MgLaIrGe2 (F222)

MgLaIrGe2 was derived from MgLaPtGe2 (I-4m2; itself a constructed crystal) by replacing Pt by Ir, then rearranging the Mg and Ir atoms into a pattern of space group F222.

We optimised the atoms and lattice with plane-wave r2SCAN in our DFT code, keeping the symmetry. We then ran the hybrid HSE06 (our DFT code) on the result. For comparison we relaxed it with PBEsol (our DFT code).

Computing times, on virtual CPUs of a shared AMD EPYC server
Method | k-points | One run
r2SCAN (our DFT code) | 6×6×6 | 2.2 min on 2 CPUs
r2SCAN (VASP) | 6×6×6 | not given
PBEsol (our DFT code) | 6×6×6 | 2.5 min on 1 CPU
HSE06 (our DFT code) | 6×6×6 | 1.7 min on 16 CPUs
One run is the wall time to compute the 15-atom cell from scratch, at fixed geometry with those k-points, plus any analysis of its bands, orbitals and charges, which differs between methods.

HSE06 tends to make a metal's bands too wide and its moments too large, so a GGA is often nearer to measurement. The density of states is a broadened average over interpolated bands, and can be 20% or more from the value at the Fermi level itself.

The crystal is orthorhombic (F222). Its primitive cell in extended XYZ format, in Å:
15
Lattice="-4.2284 -4.2284 0 2.1142 2.1142 5.5193 -8.5159 4.2875 0" pbc="T T T"
Mg -2.188 0.074 2.76
Mg -6.308 -0.035 2.76
Mg -8.506 2.163 2.76
Ir -6.392 4.278 2.76
Ir -4.22 -2.122 2.76
Ir -4.276 2.162 2.76
Ge -4.248 0.02 4.246
Ge -4.323 4.185 4.206
Ge 0.055 0.082 4.206
Ge -2.197 -2.17 1.314
Ge -6.362 -2.095 1.273
Ge -6.3 2.209 1.314
La -4.248 -4.209 0
La -4.248 0.02 0
La -8.477 0.02 0

Property | Method and value
Formation energy (eV/atom) | r2SCAN gives −0.700, PBEsol gives −0.652
Volume per atom (Å³) | r2SCAN gives 19.92, PBEsol gives 19.46
Density of states within 0.4 eV of E_F (states/eV per atom) | r2SCAN gives 0.44, HSE06 gives 0.33, PBEsol gives 0.47

It has no band gap in r2SCAN. It has none in HSE06 either.

At 0 K, the machine-learned potential MACE-MPA-0 finds no imaginary vibration in a supercell of 60 atoms. In r2SCAN another ordering, of space group F222, lies 27 meV/atom lower.